Orthorhombic ScNiRh2B2 from first principles

ScNiRh2B2 was built from ScRh3B2 (P6/mmm; itself a constructed crystal) by replacing 33.3% of the Rh by Ni in an ordered pattern.

We optimised the atoms and lattice with plane-wave r2SCAN in our DFT code, keeping the symmetry. For comparison we relaxed it with the hybrid HSE06 (our DFT code) and PBEsol (our DFT code).

Computing times, on virtual CPUs of a shared AMD EPYC server
Method | k-points | One run
r2SCAN (our DFT code) | 7×7×5 | 52 s on 1 CPU
PBEsol (our DFT code) | 7×7×5 | 45 s on 1 CPU
r2SCAN-L (VASP) | 7×7×5 | not given
r2SCAN (our DFT code, second run) | 7×7×5 | 2.3 min on 1 CPU
HSE06 (our DFT code) | 7×7×5 | 77 s on 6 CPUs
PBEsol+DMFT (w2dynamics) | 8×8×6 | not given
One run is the wall time to compute the 12-atom cell from scratch, at fixed geometry with those k-points, plus any analysis of its bands, orbitals and charges, which differs between methods. DMFT's k-points and times are for primitive cells, which can have fewer atoms, and one run covers its bands and all the iterations of its loop.

A machine-learned potential finds that this structure, once disturbed, distorts and gains at least 20 meV per atom. The properties listed below are for a state with no moment on Ni. HSE06 tends to make a metal's bands too wide and its moments too large, so a GGA is often nearer to measurement. The density of states is a broadened average over interpolated bands, and can be 20% or more from the value at the Fermi level itself.

data_ScNiRh2B2
_symmetry_space_group_name_H-M 'Cccm'
_symmetry_Int_Tables_number 66
_cell_length_a 5.061
_cell_length_b 9.104
_cell_length_c 6.185
_cell_angle_alpha 90
_cell_angle_beta 90
_cell_angle_gamma 90
loop_
_atom_site_label
_atom_site_fract_x
_atom_site_fract_y
_atom_site_fract_z
B1 0 0.33 0.25
Sc1 0 0 0.25
Ni1 0.25 0.25 0
Rh1 0.25 0.75 0
Rh2 0 0.5 0

Formation energy (eV/atom): r2SCAN gives −0.640, HSE06 gives −0.725, PBEsol gives −0.632
Volume per atom (Å³): r2SCAN gives 11.87, HSE06 gives 11.76, PBEsol gives 11.71
Bulk modulus (GPa): HSE06 gives 234, PBEsol gives 233
Density of states within 0.4 eV of E_F (states/eV per atom): r2SCAN gives 0.37, HSE06 gives 0.27, PBEsol gives 0.42
Shear modulus (GPa): HSE06 gives 124, PBEsol gives 121
Debye temperature from elasticity (K): HSE06 gives 582, PBEsol gives 573

It has no band gap in r2SCAN. It has none in HSE06 either. Dynamical mean-field theory (PBEsol+DMFT in w2dynamics; U = 8.5 eV and J = 0.93 eV on Ni d; U = 4.5 eV and J = 0.67 eV on Rh d) describes the paramagnet at 600 K. Such results depend on U and J. The paramagnet is a Fermi liquid. It has a mass enhancement of 1.1 and no large unscreened d moment.

At 0 K, r2SCAN finds it unstable, with imaginary vibration at the zone centre (down to 137i cm⁻¹).